Relaxed structures: Fm-3m Rh(110) on Fm-3m Au(100)

5 cells of Rh(110) on 6 of Au(100), with [1-11] along [01-3]; the film is strained by +2.8% and −3.1% in the plane and −0.1% along its normal. The learned potential PET-MAD placed the film on the substrate, for up to three pairs of terminations. DFT then relaxed up to 6 Å on each side of the interface, with the rest of the substrate held and the rest of the film rigid, and the same atoms of each slab alone.

The interface (Au36Rh45), relaxed in r2SCAN+rVV10:
81
Lattice="2.9074 5.8147 0 -5.8147 5.8147 0 0 0 36" pbc="T T F"
Au -1.451 4.355 6.565
Au 1.456 4.355 6.565
Au -4.358 7.262 6.565
Au -1.451 7.262 6.565
Au 1.456 7.262 6.565
Au -1.451 10.17 6.565
Au 0.001 2.9 8.602
Au -2.906 5.807 8.602
Au 0.001 5.807 8.602
Au -2.906 8.715 8.602
Au 0.001 8.715 8.602
Au -2.906 11.622 8.602
Au -1.447 1.457 10.67
Au -4.354 4.364 10.67
Au -1.447 4.364 10.67
Au 1.46 4.364 10.67
Au -4.354 7.271 10.67
Au -1.447 7.271 10.67
Au -5.771 5.869 12.573
Au -2.91 5.746 12.722
Au -0.013 5.844 12.712
Au -2.881 8.65 12.734
Au 0.005 2.925 12.817
Au -0.032 8.709 12.82
Au 1.693 4.528 14.487
Au -1.558 4.368 14.813
Au -4.499 6.914 14.773
Au -1.555 7.165 14.788
Au -1.448 1.571 14.957
Au -1.394 9.914 15.277
Au 0.245 5.497 16.587
Au -4.269 8.857 16.669
Au -3.068 6.373 17.155
Au -1.237 3.179 17.331
Au -0.844 7.944 17.342
Au -2.754 11.245 17.296
Rh 0.653 1.913 18.916
Rh -3.448 4.314 18.894
Rh -1.12 5.472 18.921
Rh 1.204 6.641 18.901
Rh -2.857 8.943 18.941
Rh -1.397 3.145 20.183
Rh 0.921 4.291 20.177
Rh -3.147 6.627 20.2
Rh -0.816 7.784 20.209
Rh -2.572 11.259 20.193
Rh 0.634 1.966 21.52
Rh -3.433 4.296 21.523
Rh -1.106 5.454 21.526
Rh 1.215 6.622 21.515
Rh -2.858 8.953 21.538
Rh -1.399 3.131 22.857
Rh 0.924 4.296 22.864
Rh -3.145 6.622 22.867
Rh -0.819 7.783 22.867
Rh -2.565 11.275 22.863
Rh 0.634 1.97 24.205
Rh -3.436 4.295 24.205
Rh -1.11 5.458 24.205
Rh 1.216 6.621 24.205
Rh -2.854 8.947 24.205
Rh -1.401 3.132 25.494
Rh 0.925 4.295 25.494
Rh -3.145 6.621 25.494
Rh -0.819 7.784 25.494
Rh -2.564 11.273 25.494
Rh 0.636 1.97 26.857
Rh -3.434 4.296 26.857
Rh -1.108 5.459 26.857
Rh 1.218 6.622 26.857
Rh -2.852 8.948 26.857
Rh -1.399 3.131 28.217
Rh 0.927 4.294 28.217
Rh -3.143 6.62 28.217
Rh -0.817 7.783 28.217
Rh -2.562 11.272 28.217
Rh 0.638 1.966 29.41
Rh -3.432 4.292 29.41
Rh -1.106 5.455 29.41
Rh 1.22 6.618 29.41
Rh -2.85 8.944 29.41

The strained slab of Fm-3m Rh(110) alone (Rh45), relaxed in r2SCAN+rVV10:
45
Lattice="2.9074 5.8147 0 -5.8147 5.8147 0 0 0 24" pbc="T T F"
Rh 0.645 1.972 6.778
Rh -3.425 4.298 6.778
Rh -1.099 5.461 6.778
Rh 1.227 6.624 6.778
Rh -2.843 8.95 6.778
Rh -1.389 3.135 7.981
Rh 0.936 4.298 7.981
Rh -5.46 5.461 7.981
Rh -3.134 6.624 7.981
Rh -0.808 7.787 7.981
Rh 0.645 1.972 9.338
Rh -3.425 4.298 9.338
Rh -1.099 5.461 9.338
Rh 1.227 6.624 9.338
Rh -2.844 8.95 9.338
Rh -1.39 3.135 10.677
Rh 0.936 4.298 10.677
Rh -5.46 5.461 10.677
Rh -3.134 6.624 10.677
Rh -0.808 7.787 10.677
Rh 0.645 1.972 12.011
Rh -3.425 4.298 12.011
Rh -1.099 5.461 12.011
Rh 1.226 6.624 12.011
Rh -2.844 8.95 12.011
Rh -1.39 3.135 13.301
Rh 0.936 4.298 13.301
Rh -5.46 5.461 13.301
Rh -3.135 6.624 13.301
Rh -0.809 7.787 13.301
Rh 0.647 1.973 14.664
Rh -3.423 4.299 14.664
Rh -1.097 5.462 14.664
Rh 1.229 6.625 14.664
Rh -2.842 8.951 14.664
Rh -1.388 3.134 16.023
Rh 0.938 4.297 16.023
Rh -5.459 5.46 16.023
Rh -3.133 6.623 16.023
Rh -0.807 7.786 16.023
Rh 0.649 1.969 17.217
Rh -3.421 4.295 17.217
Rh -1.095 5.458 17.217
Rh 1.231 6.621 17.217
Rh -2.84 8.947 17.217
